Relaxed structures from a DFT study of interstitial H near the interface of pseudomorphic Si0.5Ge0.5 on Si(001)

They can include metastable forms and reference structures, such as a clean host or a free molecule. Learned potentials proposed many of the starting structures, and made any amorphous part.

A periodic cell (Ge60HSi180, charge -1), relaxed in r2SCAN:
241
Lattice="12.174 0 0 0 12.174 0 0 0 33.1968" pbc="T T T"
Ge 7.906 0.596 0.701
Si 11.587 1.819 0.685
Si 3.042 3.023 0.74
Si 6.672 4.266 0.682
Ge 10.343 5.471 0.677
Ge 1.83 6.671 0.725
Si 5.462 7.965 0.698
Ge 9.114 9.163 0.711
Ge 0.624 10.311 0.71
Si 4.264 11.572 0.735
Ge 0.022 0.022 2.12
Si 3.651 1.209 2.119
Ge 7.249 2.454 2.117
Ge 10.994 3.629 2.109
Si 2.412 4.818 2.12
Ge 6.073 6.11 2.062
Ge 9.783 7.317 2.137
Si 1.225 8.498 2.132
Si 4.89 9.763 2.105
Si 8.479 10.962 2.134
Si 1.861 0.616 3.52
Si 5.443 1.792 3.523
Ge 9.125 3.043 3.529
Si 0.624 4.26 3.527
Ge 4.228 5.477 3.507
Ge 7.898 6.73 3.533
Si 11.633 7.882 3.525
Ge 3.054 9.15 3.515
Si 6.68 10.364 3.517
Ge 10.316 11.558 3.515
Si 6.079 0 4.905
Ge 1.222 2.429 4.948
Ge 4.861 3.62 4.947
Si 0.021 6.067 4.894
Si 3.646 7.307 4.906
Si 7.285 8.564 4.901
Ge 10.991 9.703 4.912
Si 2.465 11.006 4.908
Ge 9.723 1.213 4.997
Ge 8.495 4.874 4.97
Si 7.848 0.618 6.332
Ge 1.842 6.664 6.315
Ge 5.474 7.904 6.292
Ge 9.119 9.093 6.326
Ge 0.645 10.422 6.336
Si 4.265 11.598 6.28
Si 11.575 1.818 6.379
Si 3.036 3.058 6.367
Si 6.684 4.22 6.357
Ge 10.392 5.479 6.351
Ge 3.657 1.217 7.745
Si 7.263 2.416 7.721
Si 10.99 3.628 7.729
Si 2.461 4.853 7.747
Ge 1.206 8.529 7.737
Ge 4.856 9.779 7.699
Ge 8.549 10.99 7.727
Si 0.009 0.04 7.787
Ge 6.08 6.051 7.753
Si 9.719 7.282 7.758
Si 5.483 1.864 9.146
Ge 9.129 3.017 9.082
Si 7.92 6.692 9.121
Si 10.381 11.552 9.142
Si 1.823 0.622 9.161
Ge 0.63 4.24 9.158
Si 4.242 5.447 9.15
Ge 11.528 7.91 9.175
Ge 3.041 9.154 9.176
Ge 6.7 10.37 9.151
Si 4.83 3.643 10.53
Ge 8.514 4.873 10.518
Si 2.416 11 10.533
Ge 6.108 0.063 10.576
Ge 9.739 1.184 10.553
Si 1.269 2.418 10.573
Si 0.039 6.087 10.553
Ge 3.664 7.268 10.582
Ge 7.312 8.494 10.559
Si 10.917 9.756 10.553
Ge 6.66 4.221 11.946
Ge 10.378 5.503 11.933
Ge 0.599 10.364 11.923
Si 7.935 0.62 12.007
Ge 11.608 1.807 11.969
Si 3.058 3.045 11.962
Si 1.823 6.641 11.963
Si 5.494 7.893 11.971
Si 9.121 9.182 11.951
Ge 4.22 11.606 11.959
Ge 1.223 8.489 13.338
Si 8.549 10.972 13.348
Si 3.664 1.262 13.367
Si 7.318 2.425 13.368
Ge 10.967 3.67 13.393
Si 2.433 4.85 13.357
Ge 6.058 6.078 13.402
Ge 9.692 7.343 13.359
Ge 4.906 9.736 13.351
Si 0.004 12.148 13.374
Ge 1.835 0.623 14.744
Si 9.099 3.077 14.734
Si 10.366 11.545 14.713
Ge 5.503 1.802 14.803
Si 0.643 4.266 14.759
Si 4.213 5.452 14.784
Si 7.906 6.661 14.782
Ge 11.543 7.952 14.798
Ge 3.069 9.087 14.788
Ge 6.733 10.423 14.798
Ge 9.752 1.226 16.063
Ge 1.204 2.46 16.205
Si 4.864 3.669 16.16
Si 8.515 4.858 16.158
Ge 0.01 6.067 16.181
Si 3.655 7.253 16.188
Ge 7.311 8.498 16.171
Si 10.941 9.792 16.181
Ge 2.464 10.961 16.203
Si 6.224 0.056 16.289
Si 6.673 4.287 17.525
Si 4.333 11.592 17.549
Si 11.514 1.813 17.568
Si 3.078 3.055 17.556
Si 10.325 5.448 17.552
Si 1.845 6.694 17.574
Si 5.454 7.906 17.559
Si 9.148 9.118 17.559
Si 0.589 10.356 17.56
Si 8.157 0.692 17.748
H 9.493 1.137 18.683
Si 3.653 1.216 18.912
Si 7.251 2.494 18.933
Si 10.931 3.639 18.92
Si 2.442 4.863 18.927
Si 6.084 6.094 18.915
Si 9.747 7.288 18.907
Si 1.205 8.523 18.914
Si 4.854 9.743 18.91
Si 8.508 10.889 18.95
Si 12.15 12.171 18.918
Si 1.816 0.605 20.261
Si 5.452 1.842 20.286
Si 9.103 3.043 20.275
Si 0.596 4.256 20.267
Si 4.264 5.477 20.286
Si 7.914 6.696 20.276
Si 11.563 7.902 20.281
Si 3.031 9.137 20.272
Si 6.675 10.317 20.286
Si 10.329 11.555 20.276
Si 6.084 -0.001 21.626
Si 9.72 1.213 21.627
Si 1.206 2.43 21.629
Si 8.523 4.872 21.643
Si 12.172 6.079 21.639
Si 3.648 7.309 21.635
Si 10.957 9.736 21.64
Si 2.426 10.961 21.636
Si 4.859 3.656 21.657
Si 7.299 8.509 21.651
Si 7.907 0.604 22.997
Si 11.548 1.823 22.988
Si 3.026 3.045 23.001
Si 6.694 4.265 23.004
Si 10.343 5.483 23.004
Si 1.823 6.695 22.997
Si 5.472 7.905 23.006
Si 9.132 9.124 23.001
Si 0.606 10.342 23.001
Si 4.258 11.567 22.99
Si 12.166 0 24.353
Si 3.645 1.217 24.354
Si 7.3 2.432 24.357
Si 10.951 3.65 24.356
Si 2.425 4.87 24.363
Si 6.078 6.081 24.369
Si 9.737 7.305 24.367
Si 1.216 8.521 24.362
Si 4.866 9.74 24.355
Si 8.516 10.952 24.357
Si 1.819 0.61 25.714
Si 5.472 1.825 25.715
Si 9.127 3.04 25.718
Si 0.599 4.264 25.721
Si 4.252 5.472 25.725
Si 7.91 6.691 25.724
Si 11.563 7.916 25.726
Si 3.042 9.129 25.718
Si 6.691 10.343 25.717
Si 10.342 11.564 25.718
Si 9.736 1.216 27.083
Si 1.215 2.438 27.078
Si 4.866 3.646 27.083
Si 8.518 4.863 27.084
Si 12.168 6.089 27.087
Si 3.646 7.302 27.08
Si 7.299 8.519 27.081
Si 10.952 9.742 27.085
Si 2.431 10.959 27.073
Si 6.082 12.172 27.075
Si 7.905 0.607 28.439
Si 11.566 1.827 28.441
Si 3.041 3.043 28.442
Si 6.692 4.253 28.445
Si 10.342 5.476 28.446
Si 1.822 6.699 28.445
Si 5.472 7.905 28.437
Si 9.123 9.132 28.444
Si 0.609 10.354 28.438
Si 4.256 11.565 28.436
Si 0.009 0.004 29.803
Si 3.647 1.216 29.801
Si 7.296 2.426 29.809
Si 10.958 3.65 29.805
Si 2.437 4.873 29.803
Si 6.078 6.08 29.801
Si 9.727 7.302 29.803
Si 1.215 8.531 29.801
Si 4.864 9.734 29.79
Si 8.515 10.96 29.805
Si 1.834 0.605 31.176
Si 5.463 1.826 31.171
Si 9.129 3.035 31.162
Si 0.618 4.254 31.162
Si 4.258 5.478 31.175
Si 7.896 6.695 31.164
Si 11.558 7.918 31.151
Si 3.046 9.133 31.162
Si 6.681 10.348 31.156
Si 10.353 11.572 31.153
Si 9.764 1.22 32.525
Si 1.234 2.434 32.538
Si 4.845 3.647 32.544
Si 8.485 4.854 32.511
Si 0.004 6.09 32.493
Si 3.666 7.318 32.527
Si 7.276 8.523 32.518
Si 10.953 9.746 32.504
Si 2.47 10.957 32.535
Si 6.054 12.163 32.52

A periodic cell (Ge60HSi180, charge -1), relaxed in r2SCAN:
241
Lattice="12.174 0 0 0 12.174 0 0 0 33.1968" pbc="T T T"
Ge 7.908 0.6 0.7
Si 11.588 1.823 0.684
Si 3.043 3.028 0.738
Si 6.673 4.271 0.68
Ge 10.344 5.476 0.676
Ge 1.832 6.676 0.724
Si 5.464 7.969 0.696
Ge 9.115 9.167 0.71
Ge 0.625 10.316 0.708
Si 4.266 11.576 0.734
Ge 0.021 0.026 2.119
Si 3.65 1.212 2.118
Ge 7.248 2.458 2.115
Ge 10.993 3.633 2.107
Si 2.412 4.822 2.119
Ge 6.072 6.114 2.06
Ge 9.782 7.322 2.136
Si 1.225 8.502 2.131
Si 4.89 9.767 2.103
Si 8.478 10.966 2.133
Si 1.86 0.62 3.519
Si 5.442 1.796 3.522
Ge 9.124 3.047 3.527
Si 0.623 4.263 3.525
Ge 4.227 5.481 3.505
Ge 7.896 6.734 3.532
Si 11.632 7.886 3.523
Ge 3.053 9.154 3.514
Si 6.679 10.367 3.516
Ge 10.315 11.561 3.514
Si 6.076 0.003 4.904
Ge 1.219 2.432 4.946
Ge 4.857 3.623 4.945
Si 0.019 6.07 4.891
Si 3.643 7.31 4.905
Si 7.282 8.567 4.9
Ge 10.989 9.706 4.911
Si 2.462 11.009 4.908
Ge 9.719 1.216 4.995
Ge 8.492 4.877 4.968
Si 7.844 0.621 6.331
Ge 10.389 5.482 6.349
Ge 1.838 6.667 6.312
Ge 5.47 7.908 6.291
Ge 9.116 9.096 6.325
Ge 0.641 10.425 6.336
Si 4.261 11.601 6.279
Si 11.57 1.821 6.376
Si 3.032 3.061 6.364
Si 6.68 4.223 6.354
Ge 3.652 1.22 7.743
Si 7.257 2.419 7.719
Si 10.985 3.631 7.727
Si 2.454 4.855 7.744
Ge 1.201 8.53 7.737
Ge 4.849 9.782 7.7
Ge 8.544 10.993 7.725
Si 0.002 0.044 7.785
Ge 6.075 6.053 7.75
Si 9.716 7.284 7.756
Si 5.477 1.869 9.145
Ge 9.123 3.021 9.08
Si 4.236 5.448 9.146
Si 7.916 6.692 9.117
Si 10.375 11.554 9.141
Si 1.815 0.626 9.159
Ge 0.623 4.243 9.156
Ge 11.523 7.91 9.176
Ge 3.034 9.156 9.177
Ge 6.693 10.373 9.15
Si 4.82 3.646 10.53
Ge 8.51 4.875 10.518
Si 2.403 11.003 10.53
Ge 6.098 0.066 10.575
Ge 9.733 1.188 10.551
Si 1.259 2.421 10.571
Si 0.032 6.085 10.556
Ge 3.653 7.265 10.579
Ge 7.306 8.494 10.553
Si 10.912 9.758 10.55
Ge 6.652 4.227 11.942
Ge 10.373 5.497 11.939
Si 9.115 9.179 11.944
Ge 0.588 10.372 11.926
Si 7.927 0.624 12.003
Ge 11.598 1.811 11.969
Si 3.044 3.052 11.96
Si 1.816 6.635 11.967
Si 5.486 7.885 11.961
Ge 4.205 11.614 11.955
Ge 1.216 8.491 13.329
Ge 4.883 9.729 13.33
Si 8.549 10.973 13.338
Si 3.624 1.263 13.363
Si 7.313 2.433 13.363
Ge 10.971 3.669 13.403
Si 2.417 4.845 13.37
Ge 6.052 6.08 13.406
Ge 9.691 7.345 13.358
Si 12.172 12.157 13.378
Si 9.091 3.078 14.736
Si 10.354 11.549 14.715
Ge 1.799 0.666 14.771
Ge 5.468 1.834 14.771
Si 0.646 4.231 14.787
Si 4.207 5.45 14.787
Si 7.906 6.665 14.782
Ge 11.543 7.955 14.795
Ge 3.06 9.083 14.782
Ge 6.725 10.388 14.761
Ge 9.683 1.209 16.068
Si 6.073 0.009 16.193
Si 4.841 3.668 16.177
Si 8.517 4.863 16.158
Ge 0.018 6.068 16.168
Si 3.652 7.254 16.186
Ge 7.313 8.5 16.178
Si 10.939 9.796 16.178
Ge 2.433 10.963 16.175
Ge 1.051 2.421 16.3
Si 7.895 0.613 17.539
Si 3.027 3.039 17.535
Si 6.682 4.271 17.523
Si 10.329 5.486 17.543
Si 1.847 6.688 17.575
Si 5.455 7.898 17.555
Si 9.147 9.155 17.562
Si 0.594 10.341 17.556
Si 4.273 11.571 17.559
Si 11.24 1.731 17.796
H 9.959 1.299 18.712
Si 3.67 1.235 18.907
Si 7.313 2.453 18.893
Si 2.461 4.859 18.92
Si 6.095 6.087 18.912
Si 9.747 7.317 18.904
Si 1.216 8.518 18.912
Si 4.869 9.738 18.911
Si 8.525 10.976 18.91
Si 10.95 3.732 18.96
Si 0.04 12.128 18.959
Si 1.86 0.609 20.279
Si 5.493 1.843 20.264
Si 9.126 3.064 20.276
Si 0.629 4.286 20.282
Si 4.274 5.48 20.281
Si 7.92 6.704 20.271
Si 11.569 7.91 20.281
Si 3.041 9.14 20.274
Si 6.703 10.347 20.268
Si 10.354 11.565 20.28
Si 6.095 0.008 21.624
Si 9.742 1.227 21.625
Si 1.218 2.438 21.629
Si 4.877 3.656 21.642
Si 8.511 4.878 21.644
Si 0.01 6.095 21.65
Si 3.655 7.311 21.634
Si 7.309 8.526 21.636
Si 10.947 9.735 21.642
Si 2.446 10.962 21.647
Si 7.922 0.613 22.99
Si 11.563 1.831 22.992
Si 3.043 3.049 22.992
Si 6.694 4.274 23.009
Si 10.346 5.483 22.997
Si 1.833 6.709 23.005
Si 5.482 7.918 22.996
Si 9.133 9.123 23.006
Si 0.607 10.35 22.994
Si 4.274 11.57 22.997
Si 0 0.005 24.353
Si 3.655 1.224 24.353
Si 7.308 2.437 24.354
Si 10.959 3.657 24.356
Si 2.438 4.875 24.357
Si 6.083 6.095 24.367
Si 9.741 7.302 24.367
Si 1.222 8.534 24.363
Si 4.878 9.744 24.358
Si 8.524 10.959 24.355
Si 1.828 0.616 25.712
Si 5.481 1.831 25.714
Si 9.134 3.045 25.717
Si 0.609 4.27 25.717
Si 4.259 5.483 25.723
Si 7.914 6.695 25.726
Si 11.568 7.92 25.722
Si 3.049 9.14 25.718
Si 6.702 10.35 25.72
Si 10.349 11.569 25.717
Si 6.088 0.003 27.076
Si 9.742 1.22 27.081
Si 1.22 2.444 27.076
Si 4.873 3.654 27.079
Si 8.522 4.866 27.084
Si 0.001 6.094 27.083
Si 3.649 7.31 27.079
Si 7.307 8.524 27.082
Si 10.957 9.746 27.083
Si 2.438 10.967 27.074
Si 7.911 0.612 28.439
Si 11.571 1.832 28.439
Si 3.047 3.05 28.439
Si 6.697 4.258 28.445
Si 10.349 5.481 28.442
Si 1.827 6.706 28.444
Si 5.477 7.911 28.436
Si 9.129 9.136 28.445
Si 0.614 10.359 28.436
Si 4.262 11.572 28.437
Si 0.013 0.009 29.801
Si 3.652 1.223 29.8
Si 7.3 2.43 29.809
Si 10.962 3.654 29.803
Si 2.441 4.878 29.801
Si 6.082 6.085 29.8
Si 9.732 7.306 29.802
Si 1.218 8.537 29.8
Si 4.869 9.739 29.789
Si 8.52 10.965 29.804
Si 1.838 0.611 31.173
Si 5.466 1.831 31.171
Si 9.132 3.041 31.16
Si 0.621 4.259 31.16
Si 4.261 5.484 31.174
Si 7.9 6.699 31.162
Si 11.562 7.923 31.15
Si 3.05 9.138 31.16
Si 6.685 10.353 31.155
Si 10.356 11.577 31.152
Si 9.766 1.225 32.523
Si 1.236 2.439 32.537
Si 4.847 3.652 32.542
Si 8.487 4.858 32.509
Si 0.006 6.095 32.491
Si 3.668 7.322 32.526
Si 7.278 8.527 32.517
Si 10.955 9.751 32.503
Si 2.472 10.962 32.533
Si 6.056 12.168 32.52

A periodic cell (Ge60HSi180, charge -1), relaxed in r2SCAN:
241
Lattice="12.174 0 0 0 12.174 0 0 0 33.1968" pbc="T T T"
Ge 7.908 0.597 0.701
Si 11.588 1.819 0.685
Si 3.043 3.024 0.74
Si 6.673 4.267 0.682
Ge 10.344 5.473 0.677
Ge 1.832 6.672 0.725
Si 5.464 7.966 0.698
Ge 9.116 9.164 0.711
Ge 0.626 10.313 0.71
Si 4.267 11.573 0.734
Ge 0.023 0.023 2.12
Si 3.651 1.21 2.119
Ge 7.25 2.455 2.117
Ge 10.994 3.63 2.108
Si 2.413 4.819 2.12
Ge 6.074 6.111 2.062
Ge 9.784 7.319 2.138
Si 1.227 8.499 2.132
Si 4.891 9.764 2.104
Si 8.48 10.964 2.135
Si 1.861 0.618 3.521
Si 5.443 1.795 3.523
Ge 9.125 3.046 3.529
Si 0.624 4.262 3.526
Ge 4.228 5.479 3.506
Ge 7.897 6.733 3.534
Si 11.633 7.885 3.525
Ge 3.055 9.153 3.514
Si 6.681 10.366 3.517
Ge 10.316 11.56 3.516
Si 6.078 0.002 4.905
Ge 1.22 2.433 4.946
Ge 4.86 3.622 4.947
Si 0.021 6.07 4.893
Si 3.646 7.311 4.905
Si 7.285 8.567 4.902
Ge 10.991 9.706 4.913
Si 2.464 11.008 4.909
Ge 9.722 1.216 4.997
Ge 8.495 4.877 4.969
Si 7.846 0.621 6.332
Ge 10.392 5.484 6.35
Ge 1.841 6.67 6.313
Ge 5.472 7.909 6.293
Ge 9.119 9.097 6.328
Ge 0.643 10.425 6.338
Si 4.263 11.601 6.28
Si 11.573 1.822 6.378
Si 3.032 3.062 6.365
Si 6.683 4.224 6.355
Ge 3.651 1.221 7.742
Si 7.261 2.421 7.719
Si 10.988 3.633 7.728
Si 2.459 4.859 7.745
Ge 1.202 8.53 7.739
Ge 4.852 9.783 7.702
Ge 8.547 10.995 7.728
Si 0.005 0.045 7.786
Ge 6.08 6.056 7.753
Si 9.719 7.285 7.759
Si 5.476 1.872 9.14
Ge 9.126 3.025 9.081
Si 4.24 5.453 9.149
Si 7.92 6.696 9.12
Si 10.379 11.556 9.143
Si 1.818 0.626 9.162
Ge 0.627 4.253 9.154
Ge 11.525 7.912 9.181
Ge 3.036 9.158 9.178
Ge 6.697 10.373 9.152
Si 4.827 3.648 10.53
Ge 8.52 4.881 10.521
Si 2.402 11.002 10.535
Ge 6.099 0.072 10.568
Ge 9.737 1.192 10.551
Si 1.264 2.43 10.564
Si 0.034 6.088 10.563
Ge 3.655 7.27 10.582
Ge 7.316 8.498 10.56
Si 10.915 9.762 10.555
Ge 6.661 4.227 11.942
Ge 0.593 10.356 11.934
Ge 4.214 11.606 11.95
Si 7.925 0.628 11.996
Ge 11.607 1.825 11.962
Si 3.048 3.056 11.957
Ge 10.37 5.52 11.952
Si 1.814 6.658 11.973
Si 5.492 7.889 11.959
Si 9.126 9.176 11.955
Ge 4.891 9.728 13.335
Si 8.552 10.985 13.327
Si 3.64 1.261 13.351
Si 7.33 2.435 13.365
Ge 10.958 3.674 13.399
Si 2.428 4.858 13.359
Ge 6.059 6.082 13.4
Ge 9.738 7.371 13.392
Ge 1.166 8.475 13.367
Si 12.161 12.161 13.357
Ge 1.82 0.614 14.741
Si 10.341 11.603 14.695
Ge 5.481 1.835 14.764
Si 9.092 3.094 14.761
Si 0.628 4.299 14.761
Si 4.214 5.457 14.784
Si 7.914 6.677 14.763
Ge 3.055 9.07 14.765
Ge 6.739 10.384 14.764
Ge 11.489 8.123 14.913
Ge 9.721 1.246 16.124
Si 6.093 0.014 16.188
Ge 1.214 2.478 16.18
Si 4.864 3.673 16.166
Si 8.511 4.886 16.151
Ge 12.162 6.123 16.157
Si 3.642 7.251 16.187
Ge 7.297 8.48 16.177
Ge 2.467 10.94 16.187
Si 10.839 10.085 16.414
H 10.411 11.34 17.359
Si 7.908 0.597 17.546
Si 6.695 4.269 17.524
Si 10.332 5.446 17.541
Si 11.555 1.816 17.556
Si 3.079 3.047 17.56
Si 1.835 6.677 17.566
Si 5.442 7.889 17.556
Si 9.099 9.083 17.601
Si 0.656 10.337 17.601
Si 4.3 11.569 17.564
Si 3.665 1.216 18.92
Si 7.301 2.434 18.893
Si 10.95 3.637 18.912
Si 2.445 4.859 18.924
Si 6.086 6.077 18.915
Si 9.738 7.26 18.919
Si 1.239 8.499 18.927
Si 4.871 9.729 18.919
Si 8.518 10.943 18.912
Si 0.008 12.169 18.916
Si 1.827 0.62 20.278
Si 5.487 1.829 20.276
Si 9.124 3.033 20.272
Si 0.606 4.253 20.272
Si 4.266 5.472 20.286
Si 7.911 6.681 20.283
Si 11.567 7.899 20.271
Si 3.049 9.127 20.288
Si 6.696 10.347 20.282
Si 10.348 11.557 20.266
Si 9.737 1.204 21.633
Si 1.223 2.437 21.642
Si 4.874 3.648 21.646
Si 8.518 4.856 21.642
Si 0.004 6.08 21.636
Si 3.662 7.302 21.645
Si 7.305 8.516 21.637
Si 10.955 9.733 21.63
Si 2.436 10.962 21.636
Si 6.081 12.17 21.639
Si 7.912 0.6 22.997
Si 11.563 1.823 22.992
Si 3.045 3.046 23.004
Si 6.699 4.252 23.008
Si 10.35 5.47 22.995
Si 1.829 6.692 22.998
Si 5.487 7.906 23.005
Si 9.133 9.122 22.995
Si 0.608 10.344 22.991
Si 4.258 11.566 23.001
Si 3.65 1.217 24.362
Si 7.306 2.424 24.363
Si 10.958 3.647 24.359
Si 2.438 4.87 24.364
Si 6.092 6.081 24.366
Si 9.742 7.297 24.358
Si 1.218 8.521 24.355
Si 4.872 9.737 24.357
Si 8.522 10.948 24.357
Si 12.171 12.17 24.355
Si 1.822 0.609 25.717
Si 5.478 1.821 25.721
Si 9.133 3.037 25.722
Si 0.609 4.261 25.72
Si 4.263 5.475 25.724
Si 7.919 6.689 25.724
Si 11.566 7.911 25.719
Si 3.044 9.129 25.715
Si 6.697 10.342 25.719
Si 10.347 11.561 25.719
Si 9.741 1.212 27.084
Si 1.218 2.436 27.081
Si 4.872 3.647 27.083
Si 8.524 4.861 27.085
Si 0 6.087 27.084
Si 3.651 7.303 27.078
Si 7.305 8.516 27.081
Si 10.955 9.737 27.082
Si 2.435 10.956 27.074
Si 6.087 12.168 27.079
Si 7.91 0.605 28.441
Si 11.569 1.825 28.443
Si 3.045 3.043 28.442
Si 6.697 4.253 28.446
Si 10.349 5.474 28.445
Si 1.827 6.698 28.443
Si 5.477 7.905 28.436
Si 9.127 9.13 28.444
Si 0.612 10.35 28.436
Si 4.259 11.563 28.437
Si 0.013 0.001 29.803
Si 3.651 1.215 29.801
Si 7.3 2.425 29.81
Si 10.961 3.648 29.807
Si 2.441 4.872 29.803
Si 6.081 6.08 29.801
Si 9.731 7.301 29.803
Si 1.219 8.53 29.8
Si 4.869 9.732 29.791
Si 8.52 10.958 29.805
Si 1.837 0.605 31.175
Si 5.466 1.826 31.171
Si 9.132 3.036 31.163
Si 0.621 4.253 31.162
Si 4.261 5.479 31.175
Si 7.9 6.695 31.163
Si 11.562 7.918 31.151
Si 3.049 9.132 31.162
Si 6.685 10.348 31.157
Si 10.356 11.572 31.154
Si 9.767 1.22 32.525
Si 1.237 2.434 32.538
Si 4.847 3.647 32.543
Si 8.487 4.854 32.511
Si 0.007 6.09 32.493
Si 3.668 7.318 32.527
Si 7.279 8.523 32.518
Si 10.956 9.746 32.504
Si 2.472 10.957 32.534
Si 6.057 12.164 32.52
